Relaxed structures from a DFT study of W on Mo's site at the ⟨100⟩ edge dislocation in Mo (Im-3m)

They can include metastable forms and reference structures, such as a clean host or a free molecule. Learned potentials proposed many of the starting structures, and made any amorphous part.

The defect in the dipole's cell (Mo587W), relaxed in PBEsol with the first 380 atoms held:
588
Lattice="33.1361 0 0 0.0801 30.9729 2.2131 0 0 8.8525" pbc="T T T"
Mo 2.434 0.115 2.214
Mo 15.677 0.063 2.215
Mo 5.752 0.269 2.214
Mo 12.323 0.321 2.215
Mo 9.05 0.395 2.215
Mo 23.997 1.814 2.214
Mo 20.755 1.873 2.214
Mo 27.247 1.895 2.215
Mo 30.522 2.029 2.214
Mo 17.471 2.063 2.214
Mo 0.67 2.172 2.214
Mo 3.99 2.324 2.214
Mo 14.122 2.3 2.215
Mo 7.349 2.524 2.214
Mo 10.694 2.629 2.215
Mo 22.416 4.029 2.215
Mo 25.617 4.036 2.215
Mo 19.206 4.133 2.215
Mo 28.83 4.128 2.214
Mo 15.973 4.303 2.215
Mo 32.056 4.253 2.214
Mo 2.166 4.386 2.214
Mo 5.458 4.538 2.214
Mo 12.685 4.525 2.216
Mo 8.857 4.796 2.215
Mo 24.039 6.228 2.215
Mo 20.884 6.273 2.215
Mo 27.196 6.273 2.215
Mo 17.724 6.394 2.215
Mo 30.359 6.372 2.214
Mo 0.39 6.494 2.215
Mo 3.573 6.622 2.215
Mo 11.289 6.626 2.218
Mo 14.548 6.554 2.215
Mo 6.757 6.777 2.215
Mo 19.416 8.543 2.215
Mo 22.511 8.459 2.215
Mo 25.614 8.457 2.215
Mo 28.721 8.528 2.214
Mo 31.82 8.642 2.214
Mo 16.344 8.687 2.215
Mo 1.76 8.773 2.214
Mo 13.34 8.846 2.216
Mo 4.787 8.926 2.214
Mo 7.712 9.121 2.216
Mo 10.466 9.086 2.216
Mo 21.018 10.728 2.215
Mo 24.078 10.677 2.214
Mo 27.144 10.715 2.214
Mo 30.202 10.817 2.214
Mo 17.98 10.856 2.215
Mo 0.104 10.951 2.214
Mo 14.979 11.032 2.215
Mo 3.113 11.105 2.214
Mo 12.019 11.245 2.215
Mo 6.087 11.284 2.215
Mo 9.059 11.44 2.216
Mo 31.664 13.139 2.214
Mo 16.539 13.212 2.215
Mo 1.531 13.295 2.214
Mo 13.554 13.409 2.215
Mo 4.524 13.46 2.214
Mo 7.526 13.598 2.215
Mo 10.556 13.59 2.215
Mo 33.128 15.487 2.214
Mo 2.993 15.645 2.214
Mo 6.005 15.781 2.215
Mo 9.036 15.83 2.215
Mo 12.066 15.757 2.214
Mo 1.456 17.835 2.215
Mo 13.58 17.935 2.214
Mo 4.477 17.969 2.215
Mo 10.555 18.044 2.214
Mo 7.514 18.054 2.215
Mo 2.918 20.157 2.215
Mo 12.102 20.246 2.214
Mo 5.977 20.26 2.215
Mo 9.043 20.297 2.214
Mo 4.4 22.446 2.214
Mo 7.506 22.517 2.214
Mo 10.61 22.515 2.213
Mo 2.761 24.602 2.214
Mo 5.925 24.702 2.214
Mo 9.081 24.747 2.214
Mo 12.236 24.702 2.214
Mo 1.064 26.721 2.214
Mo 4.29 26.847 2.214
Mo 13.915 26.841 2.214
Mo 7.504 26.938 2.214
Mo 10.705 26.945 2.214
Mo 32.45 28.802 2.214
Mo 2.599 28.945 2.214
Mo 15.65 28.911 2.214
Mo 5.874 29.08 2.214
Mo 12.366 29.101 2.214
Mo 9.124 29.161 2.214
Mo 17.444 30.911 2.214
Mo 30.687 30.859 2.214
Mo 0.778 0.038 4.427
Mo 4.091 0.192 4.427
Mo 13.983 0.196 4.428
Mo 7.407 0.346 4.428
Mo 10.68 0.395 4.428
Mo 22.375 1.824 4.427
Mo 25.617 1.842 4.427
Mo 19.115 1.961 4.427
Mo 28.881 1.958 4.428
Mo 32.161 2.1 4.427
Mo 2.322 2.247 4.427
Mo 15.801 2.174 4.428
Mo 5.661 2.414 4.427
Mo 12.339 2.514 4.428
Mo 9 2.595 4.428
Mo 24.013 4.018 4.428
Mo 20.811 4.069 4.428
Mo 27.222 4.077 4.428
Mo 17.583 4.215 4.428
Mo 30.44 4.188 4.428
Mo 0.538 4.319 4.428
Mo 14.342 4.405 4.428
Mo 3.791 4.456 4.427
Mo 7.144 4.661 4.428
Mo 10.455 4.899 4.429
Mo 22.459 6.238 4.428
Mo 25.615 6.241 4.428
Mo 19.301 6.326 4.428
Mo 28.774 6.317 4.427
Mo 31.938 6.432 4.428
Mo 16.128 6.475 4.428
Mo 1.97 6.557 4.427
Mo 12.932 6.615 4.43
Mo 5.148 6.69 4.428
Mo 8.415 6.878 4.427
Mo 24.06 8.447 4.428
Mo 20.96 8.493 4.428
Mo 27.167 8.486 4.428
Mo 17.872 8.609 4.428
Mo 30.271 8.582 4.427
Mo 0.225 8.705 4.427
Mo 3.281 8.844 4.428
Mo 14.824 8.769 4.429
Mo 11.86 8.926 4.429
Mo 6.259 9.002 4.428
Mo 9.098 9.301 4.43
Mo 22.546 10.692 4.428
Mo 25.611 10.685 4.427
Mo 19.496 10.786 4.428
Mo 28.675 10.76 4.427
Mo 16.474 10.94 4.428
Mo 31.725 10.88 4.427
Mo 1.613 11.026 4.427
Mo 13.495 11.123 4.428
Mo 4.602 11.191 4.428
Mo 7.555 11.398 4.428
Mo 10.557 11.389 4.429
Mo 0.031 13.216 4.427
Mo 15.046 13.31 4.428
Mo 3.028 13.378 4.427
Mo 6.022 13.54 4.428
Mo 12.062 13.508 4.428
Mo 9.043 13.622 4.428
Mo 1.492 15.567 4.427
Mo 4.498 15.715 4.428
Mo 13.567 15.676 4.427
Mo 7.518 15.821 4.428
Mo 10.553 15.811 4.428
Mo 2.965 17.906 4.428
Mo 5.994 18.022 4.428
Mo 12.071 18.002 4.427
Mo 9.035 18.062 4.428
Mo 4.446 20.214 4.428
Mo 7.51 20.289 4.427
Mo 10.575 20.283 4.427
Mo 2.85 22.392 4.428
Mo 5.954 22.488 4.427
Mo 9.06 22.527 4.427
Mo 12.161 22.481 4.427
Mo 4.346 24.657 4.427
Mo 7.506 24.734 4.427
Mo 10.661 24.736 4.427
Mo 2.68 26.786 4.427
Mo 5.898 26.898 4.427
Mo 12.31 26.905 4.427
Mo 9.107 26.956 4.427
Mo 0.96 28.874 4.427
Mo 4.24 29.016 4.427
Mo 14.005 29.014 4.428
Mo 7.503 29.132 4.427
Mo 10.745 29.151 4.428
Mo 32.342 30.936 4.427
Mo 2.434 0.115 6.641
Mo 15.677 0.063 6.641
Mo 5.753 0.269 6.64
Mo 12.323 0.321 6.641
Mo 9.05 0.395 6.641
Mo 23.997 1.814 6.641
Mo 20.755 1.873 6.64
Mo 27.247 1.895 6.641
Mo 30.522 2.029 6.641
Mo 17.471 2.063 6.641
Mo 0.67 2.172 6.641
Mo 3.99 2.324 6.64
Mo 14.122 2.3 6.641
Mo 7.349 2.524 6.641
Mo 10.694 2.629 6.641
Mo 22.416 4.029 6.641
Mo 25.617 4.036 6.641
Mo 19.206 4.133 6.641
Mo 28.83 4.128 6.641
Mo 15.973 4.303 6.641
Mo 32.056 4.253 6.641
Mo 2.166 4.386 6.641
Mo 5.458 4.538 6.64
Mo 12.685 4.525 6.642
Mo 8.857 4.797 6.641
Mo 24.039 6.228 6.641
Mo 20.884 6.273 6.641
Mo 27.196 6.273 6.641
Mo 17.724 6.394 6.641
Mo 30.359 6.372 6.64
Mo 0.39 6.494 6.641
Mo 3.573 6.622 6.641
Mo 11.289 6.626 6.643
Mo 14.548 6.554 6.642
Mo 6.757 6.777 6.641
Mo 19.416 8.543 6.641
Mo 22.511 8.459 6.641
Mo 25.614 8.457 6.641
Mo 28.721 8.528 6.641
Mo 31.82 8.642 6.64
Mo 16.344 8.687 6.642
Mo 1.76 8.773 6.64
Mo 13.34 8.846 6.643
Mo 4.787 8.926 6.641
Mo 7.712 9.121 6.642
Mo 10.466 9.086 6.643
Mo 21.018 10.728 6.641
Mo 24.078 10.677 6.641
Mo 27.144 10.715 6.64
Mo 30.202 10.817 6.64
Mo 17.98 10.856 6.641
Mo 0.104 10.951 6.64
Mo 14.979 11.032 6.641
Mo 3.113 11.105 6.64
Mo 12.019 11.245 6.641
Mo 6.087 11.284 6.641
Mo 9.059 11.44 6.642
Mo 31.664 13.139 6.64
Mo 16.539 13.212 6.641
Mo 1.531 13.295 6.64
Mo 13.554 13.409 6.641
Mo 4.524 13.46 6.64
Mo 7.526 13.598 6.641
Mo 10.556 13.59 6.641
Mo 33.128 15.487 6.64
Mo 2.993 15.645 6.641
Mo 6.005 15.781 6.641
Mo 9.036 15.83 6.641
Mo 12.066 15.757 6.641
Mo 1.456 17.835 6.641
Mo 13.58 17.935 6.64
Mo 4.477 17.969 6.641
Mo 10.555 18.044 6.64
Mo 7.514 18.054 6.641
Mo 2.918 20.157 6.641
Mo 12.102 20.246 6.64
Mo 5.977 20.26 6.641
Mo 9.043 20.297 6.64
Mo 4.4 22.446 6.641
Mo 7.506 22.517 6.64
Mo 10.61 22.515 6.64
Mo 2.761 24.602 6.641
Mo 5.925 24.702 6.64
Mo 9.081 24.747 6.64
Mo 12.236 24.702 6.64
Mo 1.064 26.721 6.64
Mo 4.29 26.847 6.64
Mo 13.915 26.841 6.64
Mo 7.504 26.938 6.64
Mo 10.705 26.945 6.64
Mo 32.45 28.802 6.641
Mo 2.599 28.945 6.64
Mo 15.65 28.911 6.64
Mo 5.874 29.08 6.64
Mo 12.366 29.101 6.641
Mo 9.124 29.161 6.64
Mo 17.444 30.911 6.64
Mo 30.687 30.859 6.641
Mo 0.778 0.038 8.854
Mo 4.091 0.192 8.854
Mo 13.983 0.196 8.854
Mo 7.407 0.346 8.854
Mo 10.68 0.395 8.855
Mo 22.375 1.824 8.854
Mo 25.617 1.842 8.854
Mo 19.115 1.961 8.854
Mo 28.881 1.958 8.855
Mo 32.161 2.1 8.854
Mo 2.322 2.247 8.854
Mo 15.801 2.174 8.855
Mo 5.661 2.414 8.854
Mo 12.339 2.514 8.855
Mo 9 2.595 8.855
Mo 24.013 4.018 8.855
Mo 20.811 4.069 8.854
Mo 27.222 4.077 8.854
Mo 17.583 4.215 8.854
Mo 30.44 4.188 8.854
Mo 0.538 4.319 8.854
Mo 14.341 4.405 8.855
Mo 3.791 4.456 8.854
Mo 7.144 4.661 8.855
Mo 10.456 4.897 8.856
Mo 22.459 6.238 8.855
Mo 25.615 6.241 8.855
Mo 19.301 6.326 8.855
Mo 28.774 6.317 8.854
Mo 31.938 6.432 8.855
Mo 16.128 6.475 8.855
Mo 1.97 6.557 8.854
Mo 12.932 6.615 8.857
Mo 5.148 6.69 8.855
Mo 8.415 6.878 8.854
Mo 24.06 8.447 8.855
Mo 20.96 8.493 8.855
Mo 27.167 8.486 8.854
Mo 17.872 8.609 8.855
Mo 30.271 8.582 8.854
Mo 0.225 8.705 8.854
Mo 3.281 8.844 8.854
Mo 14.824 8.769 8.856
Mo 11.86 8.926 8.856
Mo 6.259 9.002 8.855
Mo 9.098 9.301 8.856
Mo 22.546 10.692 8.854
Mo 25.611 10.685 8.854
Mo 19.496 10.786 8.855
Mo 28.675 10.76 8.854
Mo 16.474 10.94 8.855
Mo 31.725 10.88 8.854
Mo 1.613 11.026 8.854
Mo 13.495 11.123 8.855
Mo 4.602 11.192 8.854
Mo 7.555 11.398 8.854
Mo 10.557 11.389 8.855
Mo 0.031 13.216 8.854
Mo 15.046 13.31 8.855
Mo 3.028 13.378 8.854
Mo 6.022 13.54 8.855
Mo 12.062 13.508 8.855
Mo 9.043 13.622 8.855
Mo 1.492 15.567 8.854
Mo 4.498 15.715 8.855
Mo 13.567 15.676 8.854
Mo 7.518 15.821 8.855
Mo 10.553 15.811 8.854
Mo 2.965 17.906 8.854
Mo 5.994 18.022 8.855
Mo 12.071 18.002 8.854
Mo 9.035 18.062 8.854
Mo 4.446 20.214 8.854
Mo 7.51 20.289 8.854
Mo 10.575 20.283 8.854
Mo 2.85 22.392 8.854
Mo 5.954 22.488 8.854
Mo 9.06 22.527 8.854
Mo 12.161 22.481 8.854
Mo 4.346 24.657 8.854
Mo 7.506 24.734 8.854
Mo 10.661 24.736 8.853
Mo 2.68 26.786 8.854
Mo 5.898 26.898 8.854
Mo 12.31 26.905 8.854
Mo 9.107 26.956 8.854
Mo 0.96 28.874 8.854
Mo 4.24 29.016 8.854
Mo 14.005 29.014 8.854
Mo 7.503 29.132 8.854
Mo 10.745 29.151 8.854
Mo 32.342 30.936 8.854
Mo 22.566 12.929 2.214
Mo 25.607 12.92 2.214
Mo 19.54 13.039 2.215
Mo 28.644 13.005 2.214
Mo 24.084 15.143 2.214
Mo 21.055 15.216 2.214
Mo 27.115 15.193 2.214
Mo 30.128 15.329 2.214
Mo 18.054 15.391 2.215
Mo 15.066 15.583 2.214
Mo 22.564 17.382 2.214
Mo 25.594 17.374 2.215
Mo 28.597 17.513 2.215
Mo 19.566 17.564 2.213
Mo 31.589 17.679 2.215
Mo 16.581 17.763 2.214
Mo 24.062 19.534 2.214
Mo 21.1 19.728 2.215
Mo 27.035 19.689 2.215
Mo 18.14 19.942 2.214
Mo 30.008 19.869 2.215
Mo 33.017 20.022 2.215
Mo 15.14 20.119 2.214
Mo 22.651 21.887 2.216
Mo 25.413 21.854 2.216
Mo 28.336 22.048 2.214
Mo 19.778 22.128 2.211
Mo 31.362 22.201 2.214
Mo 1.301 22.332 2.215
Mo 16.775 22.287 2.213
Mo 13.704 22.431 2.214
Mo 26.368 24.199 2.214
Mo 18.572 24.421 2.213
Mo 21.83 24.353 2.214
Mo 29.549 24.352 2.214
Mo 32.731 24.48 2.214
Mo 15.397 24.58 2.214
Mo 24.268 26.179 2.213
Mo 27.665 26.438 2.214
Mo 20.434 26.451 2.213
Mo 30.956 26.588 2.214
Mo 17.147 26.671 2.214
Mo 22.428 28.345 2.214
Mo 25.771 28.452 2.215
Mo 18.997 28.675 2.214
Mo 29.132 28.651 2.215
Mo 24.071 30.58 2.214
Mo 20.797 30.653 2.214
Mo 27.368 30.706 2.215
Mo 24.086 12.911 4.427
Mo 21.05 12.972 4.428
Mo 27.127 12.952 4.427
Mo 18.036 13.118 4.428
Mo 30.156 13.068 4.427
Mo 22.567 15.163 4.427
Mo 25.603 15.153 4.427
Mo 19.553 15.298 4.428
Mo 28.623 15.258 4.427
Mo 31.628 15.407 4.427
Mo 16.56 15.487 4.428
Mo 24.077 17.354 4.427
Mo 27.098 17.434 4.427
Mo 21.059 17.466 4.427
Mo 30.093 17.596 4.428
Mo 18.074 17.664 4.427
Mo 33.09 17.758 4.428
Mo 15.084 17.856 4.427
Mo 22.563 19.584 4.426
Mo 25.566 19.576 4.427
Mo 28.52 19.782 4.427
Mo 19.624 19.85 4.427
Mo 31.509 19.948 4.428
Mo 16.646 20.034 4.427
Mo 1.396 20.093 4.428
Mo 13.624 20.188 4.427
Mo 24.022 21.675 4.425
Mo 21.258 22.047 4.425
Mo 26.864 21.972 4.427
Mo 29.84 22.13 4.427
Mo 18.297 22.206 4.426
Mo 32.896 22.269 4.428
Mo 15.249 22.365 4.427
Mo 24.711 24.096 4.428
Mo 27.974 24.285 4.427
Mo 20.188 24.361 4.425
Mo 31.151 24.417 4.428
Mo 1.183 24.542 4.427
Mo 16.992 24.499 4.427
Mo 13.82 24.648 4.427
Mo 22.67 26.072 4.426
Mo 25.977 26.314 4.427
Mo 29.33 26.518 4.428
Mo 18.778 26.57 4.427
Mo 32.583 26.655 4.427
Mo 15.537 26.76 4.427
Mo 24.12 28.38 4.427
Mo 20.782 28.46 4.426
Mo 27.46 28.561 4.428
Mo 30.799 28.728 4.428
Mo 17.319 28.801 4.427
Mo 22.441 30.579 4.427
Mo 25.714 30.628 4.427
Mo 19.138 30.778 4.427
Mo 29.03 30.782 4.428
Mo 22.566 12.93 6.64
Mo 25.607 12.92 6.64
Mo 19.54 13.039 6.641
Mo 28.644 13.005 6.64
Mo 24.084 15.143 6.64
Mo 21.055 15.216 6.64
Mo 27.115 15.193 6.64
Mo 30.128 15.329 6.64
Mo 18.054 15.391 6.641
Mo 15.066 15.583 6.64
Mo 22.564 17.382 6.639
Mo 25.594 17.374 6.64
Mo 28.597 17.513 6.641
Mo 19.566 17.564 6.64
Mo 31.589 17.679 6.641
Mo 16.581 17.763 6.64
Mo 24.062 19.534 6.638
Mo 21.1 19.728 6.638
Mo 27.035 19.689 6.639
Mo 18.14 19.942 6.64
Mo 30.008 19.869 6.641
Mo 33.017 20.022 6.641
Mo 15.14 20.119 6.64
Mo 22.651 21.887 6.634
Mo 25.412 21.853 6.637
Mo 28.336 22.048 6.641
Mo 19.778 22.128 6.64
Mo 31.362 22.201 6.641
Mo 1.301 22.332 6.641
Mo 16.775 22.287 6.64
Mo 13.704 22.431 6.64
Mo 26.368 24.199 6.639
Mo 18.572 24.421 6.64
Mo 21.83 24.354 6.635
Mo 29.55 24.352 6.64
Mo 32.731 24.48 6.64
Mo 15.397 24.58 6.64
Mo 24.268 26.179 6.641
Mo 27.665 26.437 6.641
Mo 20.433 26.451 6.639
Mo 30.956 26.588 6.64
Mo 17.147 26.671 6.64
Mo 22.427 28.345 6.64
Mo 25.771 28.452 6.64
Mo 18.997 28.675 6.64
Mo 29.131 28.651 6.641
Mo 24.071 30.58 6.64
Mo 20.797 30.653 6.64
Mo 27.369 30.706 6.641
Mo 24.086 12.911 8.853
Mo 21.05 12.972 8.854
Mo 27.127 12.952 8.853
Mo 18.036 13.118 8.854
Mo 30.156 13.067 8.853
Mo 22.567 15.162 8.853
Mo 25.603 15.152 8.853
Mo 19.553 15.297 8.854
Mo 28.623 15.258 8.853
Mo 31.628 15.407 8.854
Mo 16.56 15.487 8.854
Mo 24.077 17.349 8.853
Mo 27.099 17.432 8.853
Mo 21.057 17.462 8.853
Mo 30.093 17.596 8.854
Mo 18.074 17.664 8.853
Mo 33.09 17.758 8.854
Mo 15.084 17.856 8.853
Mo 22.558 19.574 8.853
Mo 25.568 19.569 8.854
Mo 28.52 19.782 8.854
Mo 19.625 19.851 8.853
Mo 31.509 19.948 8.854
Mo 16.646 20.034 8.853
Mo 1.396 20.093 8.854
Mo 13.624 20.188 8.853
W 24.021 21.671 8.852
Mo 26.863 21.973 8.853
Mo 21.261 22.052 8.852
Mo 29.84 22.13 8.854
Mo 18.296 22.206 8.852
Mo 32.896 22.269 8.854
Mo 15.248 22.365 8.853
Mo 24.716 24.105 8.854
Mo 27.975 24.285 8.853
Mo 20.187 24.363 8.851
Mo 31.151 24.417 8.854
Mo 1.183 24.542 8.853
Mo 16.992 24.5 8.853
Mo 13.82 24.648 8.853
Mo 22.663 26.079 8.853
Mo 25.983 26.32 8.853
Mo 29.331 26.518 8.854
Mo 18.777 26.57 8.853
Mo 32.583 26.654 8.853
Mo 15.537 26.76 8.854
Mo 24.12 28.38 8.853
Mo 20.781 28.461 8.853
Mo 27.462 28.562 8.854
Mo 30.799 28.727 8.854
Mo 17.319 28.801 8.853
Mo 22.441 30.579 8.853
Mo 25.714 30.628 8.854
Mo 19.138 30.778 8.853
Mo 29.03 30.782 8.854
